Relaxed structures: Cd(0001) on Ta-ended TaN(10−11) (tungsten carbide structure)

The metal film is strained to fit the substrate, and the learned potential PET-MAD placed it. DFT then relaxed the substrate's upper half and the film's two nearest planes, with the rest of the film rigid.

The strained film alone (48 Cd atoms), relaxed in r2SCAN+rVV10:
48
Lattice="-5.153 -2.7372 0 7.1015 -13.6862 0 0 0 29.8606" pbc="T T F"
Cd 1.358 -15.063 15.844
Cd 3.926 -13.687 15.823
Cd 1.457 -12.099 15.81
Cd 4.043 -10.735 15.835
Cd -0.985 -10.485 15.835
Cd 1.594 -9.114 15.849
Cd 1.686 -6.149 15.829
Cd -3.373 -5.934 15.835
Cd -0.795 -4.568 15.836
Cd -3.276 -2.98 15.825
Cd -0.709 -1.603 15.848
Cd -0.881 -7.529 15.88
Cd 3.036 -15.13 18.63
Cd 5.613 -13.759 18.64
Cd 0.559 -13.535 18.616
Cd 3.135 -12.164 18.635
Cd 0.678 -10.572 18.621
Cd 3.245 -9.195 18.615
Cd -1.8 -8.977 18.634
Cd 0.77 -7.599 18.623
Cd -1.702 -6.003 18.645
Cd 0.879 -4.638 18.62
Cd -4.171 -4.409 18.625
Cd -1.592 -3.04 18.636
Cd 1.366 -15.061 21.365
Cd 3.943 -13.693 21.365
Cd 1.471 -12.096 21.365
Cd 4.047 -10.727 21.365
Cd -1.001 -10.499 21.365
Cd 1.575 -9.13 21.365
Cd -0.897 -7.534 21.365
Cd 1.68 -6.165 21.365
Cd -3.368 -5.937 21.365
Cd -0.792 -4.568 21.365
Cd -3.264 -2.972 21.365
Cd -0.687 -1.603 21.365
Cd 3.049 -15.137 24.151
Cd 5.625 -13.769 24.151
Cd 0.577 -13.541 24.151
Cd 3.153 -12.172 24.151
Cd 0.682 -10.575 24.151
Cd 3.258 -9.207 24.151
Cd -1.79 -8.978 24.151
Cd 0.786 -7.61 24.151
Cd -1.686 -6.013 24.151
Cd 0.891 -4.644 24.151
Cd -4.157 -4.416 24.151
Cd -1.581 -3.048 24.151

The substrate's slab alone (40 N and 40 Ta atoms), relaxed in r2SCAN+rVV10:
80
Lattice="-5.153 -2.7372 0 7.1015 -13.6862 0 0 0 29.8606" pbc="T T F"
N 3.953 -14.056 5.5
N 0.889 -11.319 5.5
N 4.998 -11.319 5.5
N 1.934 -8.582 5.5
N -1.13 -5.844 5.5
N 2.979 -5.844 5.5
N -4.193 -3.107 5.5
N -0.085 -3.107 5.5
Ta 2.081 -14.909 5.764
Ta 3.126 -12.172 5.764
Ta 0.063 -9.435 5.764
Ta 4.171 -9.435 5.764
Ta -3.001 -6.698 5.764
Ta 1.107 -6.698 5.764
Ta -1.957 -3.961 5.764
Ta -0.912 -1.223 5.764
N 2.05 -13.329 7.324
N 6.159 -13.329 7.324
N -1.013 -10.591 7.324
N 3.095 -10.591 7.324
N 0.032 -7.854 7.324
N -3.032 -5.117 7.324
N 1.076 -5.117 7.324
N -1.988 -2.38 7.324
Ta 4.098 -14.109 7.636
Ta 1.035 -11.372 7.636
Ta 5.143 -11.372 7.636
Ta -2.029 -8.635 7.636
Ta 2.079 -8.635 7.636
Ta -0.984 -5.898 7.636
Ta -4.048 -3.161 7.636
Ta 0.06 -3.16 7.636
N 3.099 -15.294 9.235
N 0.035 -12.557 9.235
N 4.144 -12.557 9.235
N 1.08 -9.82 9.235
N -1.984 -7.083 9.235
N 2.125 -7.083 9.235
N -0.939 -4.346 9.235
N 0.106 -1.608 9.235
Ta 2.089 -13.341 9.552
Ta 6.198 -13.341 9.552
Ta -0.974 -10.604 9.552
Ta 3.134 -10.604 9.552
Ta 0.071 -7.867 9.552
Ta -2.993 -5.13 9.552
Ta 1.115 -5.13 9.552
Ta -1.949 -2.392 9.552
N 1.096 -14.529 11.167
N 5.204 -14.529 11.167
N 2.14 -11.792 11.167
N -0.923 -9.055 11.167
N 3.185 -9.055 11.167
N 0.121 -6.318 11.167
N -2.942 -3.58 11.167
N 1.166 -3.58 11.167
Ta 3.139 -15.309 11.458
Ta 0.076 -12.572 11.458
Ta 4.184 -12.572 11.458
Ta 1.12 -9.835 11.458
Ta -1.943 -7.097 11.458
Ta 2.165 -7.097 11.458
Ta -0.899 -4.36 11.458
Ta 0.146 -1.623 11.458
N 3.225 -13.774 12.994
N 0.161 -11.036 12.994
N 4.27 -11.036 12.994
N 1.206 -8.299 12.994
N -1.858 -5.562 12.994
N 2.251 -5.562 12.994
N -4.921 -2.825 12.994
N -0.813 -2.825 12.994
Ta 1.116 -14.537 13.332
Ta 5.224 -14.537 13.332
Ta 2.16 -11.799 13.332
Ta -0.903 -9.062 13.332
Ta 3.205 -9.062 13.332
Ta 0.141 -6.325 13.332
Ta -2.922 -3.588 13.332
Ta 1.186 -3.588 13.332

The strained film alone (48 Cd atoms), relaxed in r2SCAN+rVV10:
48
Lattice="-5.153 -2.7372 0 7.1015 -13.6862 0 0 0 29.8606" pbc="T T F"
Cd 3.637 -13.876 15.674
Cd 6.214 -12.507 15.674
Cd 1.165 -12.279 15.674
Cd 3.742 -10.91 15.674
Cd 1.27 -9.313 15.674
Cd 3.847 -7.945 15.674
Cd -1.202 -7.717 15.674
Cd 1.375 -6.348 15.674
Cd -1.097 -4.752 15.674
Cd 1.479 -3.383 15.674
Cd -3.569 -3.155 15.674
Cd -0.993 -1.786 15.674
Cd 2.758 -15.307 18.446
Cd 5.335 -13.938 18.446
Cd 2.863 -12.342 18.446
Cd 5.439 -10.973 18.446
Cd 0.391 -10.745 18.446
Cd 2.968 -9.376 18.446
Cd 0.496 -7.78 18.446
Cd 3.072 -6.411 18.446
Cd -1.976 -6.183 18.446
Cd 0.6 -4.814 18.446
Cd -1.872 -3.218 18.446
Cd 0.705 -1.849 18.446
Cd 3.642 -13.873 21.174
Cd 6.219 -12.504 21.174
Cd 1.17 -12.276 21.174
Cd 3.747 -10.907 21.174
Cd 1.275 -9.31 21.174
Cd 3.852 -7.942 21.174
Cd -1.197 -7.714 21.174
Cd 1.38 -6.345 21.174
Cd -1.092 -4.748 21.174
Cd 1.484 -3.38 21.174
Cd -3.564 -3.152 21.174
Cd -0.988 -1.783 21.174
Cd 2.749 -15.317 23.959
Cd 5.325 -13.949 23.959
Cd 2.853 -12.352 23.959
Cd 5.43 -10.983 23.959
Cd 0.381 -10.755 23.959
Cd 2.958 -9.386 23.959
Cd 0.486 -7.79 23.959
Cd 3.063 -6.421 23.959
Cd -1.986 -6.193 23.959
Cd 0.591 -4.824 23.959
Cd -1.881 -3.228 23.959
Cd 0.695 -1.859 23.959
